Relaxed structures from a DFT study of Mo on Al's site at the 1/2⟨110⟩ edge dislocation in Al (Fm-3m)

They can include metastable forms and reference structures, such as a clean host or a free molecule. Learned potentials proposed many of the starting structures, and made any amorphous part.

The defect in the dipole's cell (Al743Mo), relaxed in PBEsol with the first 504 atoms held:
744
Lattice="44.2214 0 0 0.0733 27.8419 2.4589 0 0 9.8355" pbc="T T T"
Al 5.705 1.381 0.748
Al 17.616 1.38 0.744
Al 8.663 1.494 0.717
Al 11.652 1.538 0.703
Al 14.649 1.497 0.713
Al 41.128 0.952 0.814
Al 44.054 1.094 0.795
Al 2.763 1.239 0.775
Al 20.571 1.227 0.774
Al 29.549 7.71 0.784
Al 32.38 7.662 0.786
Al 35.214 7.672 0.785
Al 38.047 7.735 0.78
Al 26.724 7.805 0.781
Al 40.875 7.838 0.775
Al 23.913 7.932 0.781
Al 43.688 7.966 0.775
Al 2.254 8.104 0.787
Al 21.132 8.079 0.795
Al 18.395 8.247 0.841
Al 4.997 8.258 0.827
Al 7.69 8.405 0.917
Al 15.707 8.394 0.939
Al 10.361 8.413 1.019
Al 13.035 8.398 1.031
Al 7.086 3.719 1.524
Al 16.238 3.718 1.517
Al 10.112 3.793 1.476
Al 13.195 3.79 1.47
Al 39.597 3.172 1.621
Al 42.499 3.298 1.605
Al 1.188 3.435 1.587
Al 22.164 3.411 1.589
Al 4.118 3.578 1.564
Al 19.221 3.568 1.561
Al 30.992 10.008 1.591
Al 33.796 9.988 1.591
Al 36.602 10.023 1.591
Al 28.193 10.083 1.593
Al 39.405 10.11 1.591
Al 25.406 10.202 1.598
Al 42.198 10.234 1.595
Al 0.751 10.38 1.605
Al 22.637 10.352 1.61
Al 3.505 10.539 1.625
Al 19.889 10.521 1.634
Al 41.995 17.297 1.618
Al 0.529 17.454 1.637
Al 3.306 17.599 1.646
Al 20.097 17.596 1.641
Al 6.101 17.719 1.649
Al 17.312 17.719 1.646
Al 8.904 17.8 1.65
Al 11.71 17.828 1.65
Al 14.514 17.8 1.649
Al 6.241 10.697 1.658
Al 17.155 10.689 1.668
Al 8.977 10.79 1.696
Al 11.7 10.8 1.716
Al 14.421 10.78 1.704
Al 11.655 6.036 2.095
Al 8.524 6.027 2.199
Al 14.783 6.018 2.173
Al 5.454 5.922 2.335
Al 17.883 5.912 2.322
Al 32.364 5.342 2.441
Al 29.497 5.393 2.436
Al 35.23 5.352 2.439
Al 38.097 5.42 2.431
Al 26.625 5.492 2.425
Al 40.967 5.527 2.42
Al 23.745 5.62 2.411
Al 43.842 5.652 2.407
Al 2.512 5.784 2.388
Al 20.845 5.761 2.386
Al 37.968 12.394 2.403
Al 40.745 12.508 2.413
Al 43.51 12.657 2.426
Al 2.047 12.819 2.445
Al 21.346 12.799 2.448
Al 1.468 26.739 2.443
Al 4.394 26.88 2.424
Al 19.069 26.879 2.423
Al 7.321 27.003 2.404
Al 16.133 27.007 2.401
Al 4.802 12.976 2.467
Al 18.598 12.964 2.473
Al 7.563 13.094 2.491
Al 10.326 13.146 2.512
Al 13.083 13.143 2.515
Al 15.841 13.085 2.497
Al 43.249 19.729 2.456
Al 1.818 19.867 2.466
Al 4.633 19.992 2.464
Al 18.784 19.995 2.46
Al 7.463 20.091 2.46
Al 10.297 20.148 2.455
Al 13.13 20.15 2.454
Al 15.961 20.096 2.456
Al 42.76 26.595 2.463
Al 1.297 1.166 3.244
Al 4.233 1.311 3.221
Al 19.095 1.305 3.219
Al 7.181 1.444 3.191
Al 16.135 1.446 3.186
Al 10.153 1.526 3.166
Al 13.155 1.528 3.164
Al 30.964 7.679 3.245
Al 33.797 7.66 3.245
Al 36.631 7.697 3.241
Al 28.135 7.753 3.241
Al 39.463 7.782 3.236
Al 25.316 7.866 3.239
Al 42.284 7.9 3.233
Al 0.865 8.034 3.237
Al 22.517 8.003 3.244
Al 42.077 14.936 3.246
Al 42.591 1.023 3.263
Al 3.632 8.179 3.261
Al 19.757 8.16 3.271
Al 6.349 8.34 3.325
Al 17.047 8.333 3.343
Al 0.611 15.098 3.266
Al 20.027 15.244 3.281
Al 3.373 15.255 3.282
Al 6.145 15.385 3.292
Al 17.263 15.379 3.293
Al 8.927 15.467 3.3
Al 11.709 15.494 3.305
Al 14.488 15.464 3.302
Al 0.233 22.114 3.297
Al 3.112 22.243 3.283
Al 5.983 22.359 3.272
Al 8.851 22.444 3.263
Al 14.583 22.448 3.261
Al 17.453 22.364 3.269
Al 11.717 22.477 3.258
Al 9.027 8.428 3.433
Al 11.697 8.394 3.499
Al 14.37 8.41 3.452
Al 11.652 3.796 3.923
Al 2.65 3.506 4.036
Al 20.697 3.488 4.035
Al 17.735 3.647 4
Al 5.596 3.651 4.005
Al 8.59 3.769 3.958
Al 14.726 3.768 3.95
Al 32.394 9.991 4.05
Al 35.199 9.999 4.049
Al 38.005 10.061 4.05
Al 38.147 3.118 4.088
Al 41.047 3.233 4.072
Al 23.627 3.337 4.059
Al 43.952 3.366 4.055
Al 29.592 10.04 4.051
Al 26.798 10.138 4.054
Al 40.803 10.168 4.051
Al 24.019 10.274 4.062
Al 43.587 10.305 4.057
Al 21.261 10.434 4.079
Al 2.13 10.458 4.072
Al 4.874 10.62 4.099
Al 18.521 10.609 4.109
Al 15.787 10.747 4.146
Al 7.609 10.757 4.136
Al 43.371 17.377 4.088
Al 1.915 17.529 4.102
Al 4.702 17.663 4.107
Al 18.706 17.662 4.103
Al 7.502 17.765 4.108
Al 10.307 17.821 4.109
Al 13.113 17.821 4.108
Al 15.914 17.766 4.107
Al 42.873 24.327 4.119
Al 1.567 24.467 4.101
Al 4.472 24.598 4.084
Al 18.979 24.6 4.082
Al 7.372 24.71 4.068
Al 16.072 24.715 4.065
Al 10.271 24.779 4.057
Al 13.17 24.782 4.056
Al 10.341 10.801 4.169
Al 13.059 10.794 4.173
Al 10.096 6.039 4.586
Al 13.213 6.032 4.57
Al 6.968 5.985 4.738
Al 16.353 5.978 4.715
Al 19.376 5.836 4.822
Al 3.973 5.853 4.828
Al 11.724 27.094 4.846
Al 33.797 5.339 4.899
Al 28.062 5.438 4.89
Al 30.931 5.361 4.898
Al 36.663 5.38 4.894
Al 39.532 5.47 4.885
Al 25.187 5.554 4.878
Al 42.403 5.588 4.873
Al 1.063 5.718 4.858
Al 22.299 5.689 4.859
Al 39.358 12.445 4.867
Al 42.129 12.58 4.878
Al 0.669 12.738 4.894
Al 22.72 12.714 4.894
Al 3.424 12.899 4.914
Al 19.973 12.884 4.919
Al 6.181 13.042 4.938
Al 17.221 13.032 4.944
Al 0.419 19.799 4.922
Al 3.223 19.931 4.925
Al 6.047 20.046 4.921
Al 17.374 20.05 4.917
Al 8.88 20.126 4.916
Al 14.546 20.129 4.914
Al 11.713 20.156 4.913
Al 41.292 26.522 4.933
Al 44.226 26.667 4.911
Al 2.931 26.811 4.892
Al 20.538 26.804 4.893
Al 5.857 26.946 4.872
Al 17.601 26.947 4.871
Al 8.787 27.05 4.854
Al 14.664 27.054 4.852
Al 8.945 13.128 4.961
Al 14.462 13.121 4.967
Al 11.705 13.151 4.976
Al 8.663 1.494 5.635
Al 11.652 1.538 5.621
Al 14.649 1.497 5.631
Al 41.128 0.952 5.732
Al 44.054 1.094 5.713
Al 2.763 1.239 5.692
Al 20.571 1.227 5.692
Al 5.705 1.381 5.666
Al 17.616 1.38 5.662
Al 29.549 7.71 5.702
Al 32.38 7.662 5.704
Al 35.214 7.672 5.702
Al 38.047 7.735 5.698
Al 26.724 7.805 5.698
Al 40.875 7.838 5.693
Al 23.913 7.932 5.698
Al 43.688 7.966 5.693
Al 2.254 8.104 5.704
Al 21.132 8.079 5.712
Al 4.997 8.258 5.745
Al 40.7 14.858 5.694
Al 43.454 15.017 5.716
Al 1.99 15.178 5.734
Al 21.405 15.164 5.73
Al 4.758 15.325 5.746
Al 18.647 15.317 5.747
Al 1.674 22.179 5.749
Al 4.548 22.304 5.736
Al 18.89 22.308 5.734
Al 7.418 22.407 5.726
Al 16.018 22.412 5.723
Al 10.284 22.468 5.719
Al 13.15 22.47 5.718
Al 18.395 8.247 5.759
Al 7.69 8.405 5.835
Al 7.536 15.433 5.756
Al 15.876 15.428 5.757
Al 10.318 15.488 5.762
Al 13.099 15.486 5.763
Al 43.008 22.048 5.767
Al 10.361 8.413 5.937
Al 13.035 8.397 5.948
Al 15.707 8.394 5.856
Al 7.086 3.719 6.442
Al 16.238 3.718 6.435
Al 10.112 3.792 6.393
Al 13.195 3.789 6.388
Al 39.597 3.172 6.539
Al 42.499 3.298 6.522
Al 1.188 3.435 6.505
Al 22.164 3.411 6.507
Al 4.118 3.578 6.481
Al 19.221 3.568 6.479
Al 30.992 10.008 6.509
Al 33.796 9.988 6.508
Al 36.602 10.023 6.508
Al 28.193 10.083 6.511
Al 39.405 10.11 6.509
Al 25.406 10.202 6.516
Al 42.198 10.234 6.512
Al 0.751 10.38 6.522
Al 22.637 10.352 6.528
Al 3.505 10.539 6.543
Al 41.995 17.297 6.536
Al 5.922 24.658 6.534
Al 17.525 24.662 6.532
Al 8.822 24.752 6.52
Al 11.72 24.79 6.514
Al 14.621 24.756 6.518
Al 19.889 10.521 6.552
Al 6.241 10.697 6.576
Al 17.155 10.689 6.586
Al 8.977 10.79 6.614
Al 11.7 10.8 6.634
Al 14.421 10.78 6.622
Al 0.529 17.454 6.555
Al 3.306 17.599 6.564
Al 20.097 17.596 6.559
Al 6.101 17.719 6.567
Al 17.312 17.719 6.564
Al 8.904 17.8 6.567
Al 11.71 17.828 6.567
Al 14.514 17.8 6.566
Al 0.112 24.398 6.568
Al 3.02 24.534 6.551
Al 11.655 6.036 7.013
Al 8.525 6.027 7.116
Al 14.782 6.018 7.09
Al 17.883 5.912 7.24
Al 38.097 5.42 7.349
Al 26.625 5.492 7.343
Al 40.967 5.527 7.338
Al 23.745 5.62 7.328
Al 43.842 5.652 7.325
Al 2.512 5.784 7.306
Al 20.845 5.761 7.304
Al 5.454 5.922 7.253
Al 37.968 12.394 7.321
Al 40.745 12.508 7.331
Al 43.51 12.657 7.344
Al 4.394 26.88 7.342
Al 19.069 26.879 7.341
Al 7.321 27.003 7.321
Al 16.133 27.007 7.319
Al 10.255 27.081 7.307
Al 13.195 27.084 7.307
Al 32.364 5.342 7.358
Al 29.497 5.393 7.354
Al 35.23 5.352 7.356
Al 2.047 12.819 7.362
Al 21.346 12.799 7.365
Al 4.802 12.976 7.385
Al 18.598 12.964 7.391
Al 7.563 13.094 7.408
Al 10.326 13.146 7.43
Al 13.083 13.143 7.433
Al 15.841 13.085 7.415
Al 43.249 19.729 7.374
Al 1.818 19.867 7.383
Al 4.633 19.992 7.382
Al 18.784 19.995 7.377
Al 7.463 20.091 7.377
Al 10.297 20.148 7.373
Al 13.13 20.15 7.372
Al 15.961 20.096 7.374
Al 42.76 26.595 7.38
Al 1.468 26.739 7.361
Al 4.233 1.311 8.139
Al 19.095 1.305 8.136
Al 7.181 1.444 8.108
Al 16.135 1.446 8.104
Al 10.153 1.526 8.083
Al 13.154 1.528 8.081
Al 42.591 1.023 8.18
Al 1.297 1.166 8.161
Al 30.964 7.68 8.162
Al 33.797 7.66 8.162
Al 36.631 7.697 8.159
Al 28.135 7.753 8.158
Al 39.463 7.782 8.153
Al 25.316 7.866 8.156
Al 42.284 7.9 8.15
Al 0.865 8.034 8.155
Al 22.518 8.003 8.161
Al 3.632 8.179 8.178
Al 19.757 8.159 8.188
Al 6.349 8.34 8.242
Al 42.077 14.936 8.164
Al 0.611 15.098 8.184
Al 20.027 15.244 8.198
Al 3.373 15.255 8.199
Al 6.145 15.385 8.21
Al 17.263 15.379 8.211
Al 8.927 15.467 8.218
Al 11.709 15.494 8.223
Al 14.488 15.464 8.22
Al 0.233 22.114 8.215
Al 3.112 22.243 8.201
Al 5.983 22.359 8.19
Al 8.851 22.444 8.18
Al 14.583 22.448 8.178
Al 17.453 22.364 8.187
Al 11.717 22.477 8.176
Al 17.047 8.334 8.26
Al 9.026 8.428 8.35
Al 11.697 8.394 8.416
Al 14.37 8.41 8.369
Al 11.652 3.796 8.841
Al 17.735 3.647 8.917
Al 5.597 3.651 8.922
Al 8.59 3.769 8.875
Al 14.726 3.768 8.867
Al 38.147 3.118 9.005
Al 41.047 3.233 8.989
Al 23.627 3.337 8.976
Al 43.952 3.366 8.972
Al 2.649 3.506 8.953
Al 20.697 3.488 8.953
Al 29.592 10.04 8.968
Al 32.394 9.991 8.967
Al 35.199 9.999 8.967
Al 26.798 10.138 8.971
Al 38.005 10.061 8.967
Al 40.803 10.168 8.969
Al 24.019 10.274 8.979
Al 43.587 10.305 8.975
Al 21.261 10.434 8.996
Al 2.13 10.458 8.99
Al 4.874 10.62 9.017
Al 18.522 10.609 9.026
Al 43.371 17.377 9.005
Al 1.915 17.529 9.019
Al 4.702 17.663 9.024
Al 18.706 17.662 9.021
Al 7.502 17.765 9.025
Al 10.307 17.821 9.026
Al 13.113 17.821 9.025
Al 15.914 17.766 9.024
Al 42.874 24.327 9.037
Al 1.567 24.467 9.018
Al 4.472 24.598 9.001
Al 18.979 24.6 8.999
Al 7.372 24.71 8.985
Al 16.072 24.715 8.983
Al 10.271 24.779 8.975
Al 13.17 24.782 8.974
Al 15.787 10.747 9.063
Al 7.609 10.757 9.053
Al 10.341 10.801 9.086
Al 13.059 10.794 9.09
Al 10.095 6.039 9.503
Al 13.213 6.032 9.488
Al 16.352 5.978 9.631
Al 19.376 5.836 9.739
Al 3.973 5.853 9.745
Al 6.968 5.985 9.654
Al 33.797 5.339 9.816
Al 28.062 5.438 9.807
Al 30.931 5.361 9.815
Al 36.663 5.38 9.811
Al 39.532 5.47 9.802
Al 25.187 5.554 9.795
Al 42.403 5.588 9.79
Al 1.063 5.718 9.775
Al 22.299 5.689 9.777
Al 39.358 12.445 9.784
Al 42.129 12.58 9.795
Al 0.669 12.738 9.811
Al 22.72 12.714 9.812
Al 3.424 12.899 9.832
Al 19.973 12.884 9.837
Al 0.419 19.799 9.839
Al 3.223 19.932 9.842
Al 6.047 20.046 9.838
Al 17.374 20.05 9.834
Al 8.88 20.126 9.833
Al 14.546 20.129 9.831
Al 11.713 20.156 9.83
Al 44.226 26.667 9.828
Al 2.931 26.811 9.81
Al 20.538 26.804 9.81
Al 5.857 26.946 9.79
Al 17.601 26.948 9.788
Al 8.787 27.05 9.771
Al 11.724 27.094 9.764
Al 14.664 27.054 9.77
Al 6.181 13.042 9.855
Al 17.221 13.032 9.861
Al 8.945 13.128 9.878
Al 14.462 13.122 9.884
Al 11.705 13.151 9.893
Al 41.292 26.522 9.85
Al 40.7 14.858 10.611
Al 43.454 15.017 10.633
Al 21.405 15.164 10.648
Al 7.418 22.407 10.643
Al 16.018 22.412 10.64
Al 10.284 22.468 10.636
Al 13.15 22.47 10.635
Al 1.99 15.178 10.651
Al 4.758 15.325 10.664
Al 18.647 15.317 10.664
Al 7.536 15.433 10.673
Al 15.876 15.428 10.674
Al 10.318 15.488 10.68
Al 13.099 15.486 10.681
Al 43.008 22.048 10.684
Al 1.674 22.179 10.666
Al 4.548 22.304 10.654
Al 18.89 22.308 10.651
Al 17.525 24.662 11.449
Al 8.822 24.751 11.437
Al 11.72 24.79 11.431
Al 14.621 24.756 11.435
Al 0.112 24.398 11.485
Al 3.02 24.534 11.468
Al 5.922 24.658 11.452
Al 10.255 27.081 12.225
Al 13.195 27.084 12.224
Al 38.199 0.819 0.839
Al 26.463 0.903 0.833
Al 23.527 1.056 0.802
Al 32.339 0.739 0.875
Al 35.273 0.739 0.859
Al 29.392 0.797 0.866
Al 33.776 17.046 1.518
Al 36.504 17.048 1.535
Al 28.35 17.129 1.549
Al 31.069 17.101 1.537
Al 33.805 3.033 1.649
Al 27.992 3.138 1.635
Al 30.898 3.058 1.647
Al 36.701 3.073 1.64
Al 25.085 3.26 1.615
Al 39.253 17.134 1.581
Al 25.608 17.257 1.579
Al 22.862 17.442 1.617
Al 32.391 19.521 2.123
Al 29.743 19.517 2.217
Al 35.09 19.45 2.166
Al 37.787 19.424 2.313
Al 27.061 19.52 2.332
Al 32.406 12.328 2.39
Al 35.186 12.338 2.392
Al 29.63 12.376 2.394
Al 26.857 12.479 2.405
Al 24.096 12.629 2.424
Al 40.493 19.576 2.416
Al 24.359 19.718 2.422
Al 22.016 26.722 2.447
Al 21.588 19.869 2.452
Al 36.861 26.319 2.532
Al 27.933 26.399 2.523
Al 39.82 26.45 2.489
Al 24.978 26.542 2.484
Al 30.896 26.323 2.58
Al 33.883 26.283 2.555
Al 22.052 1.14 3.247
Al 31.039 14.701 3.175
Al 33.795 14.675 3.173
Al 36.551 14.708 3.192
Al 28.283 14.767 3.197
Al 39.317 14.791 3.221
Al 25.53 14.909 3.222
Al 33.813 0.742 3.328
Al 30.863 0.769 3.338
Al 36.737 0.773 3.309
Al 27.923 0.853 3.312
Al 39.664 0.881 3.284
Al 24.996 0.978 3.278
Al 22.78 15.078 3.255
Al 41.544 21.979 3.32
Al 23.247 22.109 3.313
Al 20.34 22.246 3.282
Al 38.554 21.839 3.407
Al 26.25 21.943 3.352
Al 35.371 21.797 3.538
Al 29.394 21.876 3.505
Al 32.232 21.828 3.563
Al 32.428 17.032 3.978
Al 29.706 17.067 3.993
Al 35.134 17.05 3.971
Al 37.873 17.083 4.016
Al 26.979 17.186 4.023
Al 32.352 3.035 4.11
Al 35.255 3.047 4.106
Al 29.445 3.091 4.103
Al 26.538 3.197 4.086
Al 40.619 17.215 4.061
Al 24.239 17.355 4.058
Al 21.484 17.525 4.088
Al 24.881 24.279 4.125
Al 21.904 24.458 4.108
Al 36.917 24.042 4.182
Al 27.891 24.131 4.19
Al 39.929 24.179 4.151
Al 33.823 24.028 4.252
Al 30.856 24.124 4.363
Al 33.75 19.479 4.584
Al 31.095 19.399 4.677
Al 36.434 19.418 4.69
Al 28.432 19.501 4.722
Al 39.131 19.494 4.83
Al 25.731 19.626 4.847
Al 33.792 12.329 4.85
Al 28.245 12.425 4.86
Al 31.018 12.354 4.852
Al 36.577 12.361 4.856
Al 25.475 12.55 4.872
Al 41.862 19.655 4.899
Al 22.982 19.796 4.897
Al 20.19 19.936 4.916
Al 23.494 26.631 4.924
Al 32.402 26.33 5.05
Al 35.378 26.289 4.998
Al 29.398 26.381 5.032
Al 38.344 26.376 4.969
Al 26.454 26.466 4.962
Al 29.662 14.732 5.645
Al 32.415 14.686 5.63
Al 35.172 14.686 5.636
Al 23.524 1.06 5.722
Al 37.936 14.739 5.662
Al 26.905 14.827 5.667
Al 24.154 14.991 5.697
Al 32.334 0.742 5.796
Al 35.278 0.749 5.784
Al 29.395 0.8 5.788
Al 38.202 0.824 5.757
Al 26.461 0.908 5.756
Al 40.069 21.906 5.809
Al 24.718 22.029 5.793
Al 21.784 22.18 5.752
Al 37.006 21.794 5.932
Al 27.726 21.88 5.889
Al 30.831 21.81 6.033
Al 33.883 21.794 6.046
Al 31.069 17.045 6.442
Al 33.785 17.037 6.438
Al 25.086 3.26 6.534
Al 36.506 17.044 6.452
Al 28.341 17.111 6.47
Al 39.249 17.134 6.498
Al 25.605 17.261 6.498
Al 22.861 17.442 6.532
Al 33.802 3.033 6.569
Al 27.993 3.139 6.554
Al 30.899 3.055 6.569
Al 36.701 3.074 6.558
Al 38.436 24.105 6.629
Al 26.342 24.203 6.621
Al 41.406 24.253 6.591
Al 23.382 24.374 6.579
Al 20.44 24.531 6.553
Al 35.428 24.027 6.678
Al 32.37 24.048 6.79
Al 29.341 24.075 6.76
Al 29.745 19.432 7.141
Al 35.13 19.416 7.094
Al 32.443 19.458 7.085
Al 37.803 19.421 7.227
Al 32.404 12.331 7.309
Al 35.183 12.337 7.309
Al 29.63 12.379 7.313
Al 26.858 12.482 7.323
Al 24.095 12.626 7.34
Al 27.066 19.526 7.263
Al 40.498 19.575 7.333
Al 24.352 19.71 7.337
Al 21.585 19.867 7.368
Al 36.87 26.334 7.445
Al 39.821 26.446 7.41
Al 24.969 26.554 7.4
Al 22.016 26.719 7.369
Al 30.894 26.33 7.491
Al 33.902 26.308 7.478
Al 27.92 26.413 7.453
Al 31.039 14.695 8.098
Al 33.79 14.679 8.088
Al 36.556 14.696 8.106
Al 28.284 14.769 8.113
Al 39.32 14.788 8.138
Al 25.524 14.897 8.14
Al 27.932 0.841 8.23
Al 36.743 0.778 8.233
Al 39.665 0.883 8.202
Al 24.993 0.98 8.199
Al 22.049 1.142 8.165
Al 22.778 15.076 8.171
Al 41.546 21.979 8.241
Al 23.247 22.102 8.219
Al 20.34 22.246 8.203
Al 30.862 0.741 8.25
Al 33.803 0.728 8.25
Al 38.561 21.838 8.314
Al 26.278 21.936 8.333
Al 29.368 21.808 8.504
Al 35.372 21.769 8.504
Al 32.349 21.801 8.564
Al 32.42 17.042 8.902
Al 35.146 17.019 8.899
Al 29.709 17.083 8.918
Al 37.883 17.07 8.935
Al 26.963 17.156 8.94
Al 32.348 3.031 9.029
Al 35.251 3.044 9.023
Al 29.449 3.087 9.022
Al 26.542 3.193 9.002
Al 40.623 17.212 8.976
Al 24.229 17.348 8.977
Al 21.479 17.52 9.008
Al 21.909 24.454 9.022
Al 36.928 24.042 9.118
Al 27.822 24.137 9.115
Al 39.928 24.177 9.064
Al 24.865 24.282 9.057
Al 30.86 24.026 9.226
Al 33.932 24.066 9.162
Al 33.809 19.397 9.523
Al 31.088 19.488 9.535
Al 36.472 19.398 9.62
Al 28.395 19.428 9.654
Al 31.017 12.35 9.772
Al 33.792 12.331 9.767
Al 28.247 12.425 9.777
Al 36.575 12.361 9.774
Al 25.476 12.55 9.788
Al 39.145 19.49 9.751
Al 25.71 19.614 9.76
Al 41.868 19.656 9.817
Al 22.971 19.787 9.816
Al 20.189 19.936 9.835
Al 23.5 26.631 9.842
Al 29.411 26.336 9.926
Al 32.389 26.288 9.941
Al 35.395 26.308 9.931
Al 38.339 26.377 9.886
Al 26.445 26.473 9.886
Al 29.664 14.749 10.566
Al 32.413 14.698 10.552
Al 35.168 14.687 10.557
Al 37.934 14.739 10.586
Al 26.906 14.829 10.588
Al 24.151 14.986 10.615
Al 40.069 21.908 10.727
Al 24.706 22.022 10.704
Al 21.788 22.178 10.67
Mo 30.855 21.799 10.933
Al 33.757 21.792 10.944
Al 37.018 21.797 10.856
Al 27.918 21.856 10.86
Al 26.395 24.172 11.529
Al 41.402 24.253 11.508
Al 23.379 24.377 11.5
Al 20.445 24.53 11.469
Al 32.301 24.024 11.642
Al 35.369 24 11.6
Al 29.421 24.062 11.609
Al 38.442 24.11 11.551
